Relaxed surfaces of FeNi2 (Immm)

Miller indices refer to the conventional cell with roughly a = 2.5 Å, b = 7.5 Å, c = 3.5 Å. A slab's termination, or an adsorbate's site, needn't be the most stable one. Unless it was free, the lattice is the bulk crystal's, which may come from another functional.

A (010) slab (8 Fe and 16 Ni atoms, net moment 34.9 μB), relaxed in r2SCAN with the first 10 atoms held:
24
Lattice="2.5244 0 0 0 6.8506 0 0 0 29.3329" pbc="T T F"
Ni 0 0 12.13
Ni 0 3.425 12.13
Fe 1.262 1.713 13.398
Fe 1.262 5.138 13.398
Ni 0 0 14.666
Ni 0 3.425 14.666
Ni 1.262 1.713 15.928
Ni 1.262 5.138 15.928
Fe 0 0 17.196
Fe 0 3.425 17.196
Ni 0 0 7.246
Ni 1.262 1.74 8.343
Ni 1.262 5.11 8.343
Fe 0 0 9.609
Fe 0 3.425 9.592
Ni 1.262 1.725 10.869
Ni 1.262 5.126 10.869
Ni 1.262 1.687 18.468
Ni 1.262 5.163 18.468
Ni 0 3.425 19.703
Ni 0 0 19.807
Fe 1.262 1.734 20.941
Fe 1.262 5.117 20.941
Ni 0 3.425 22.17
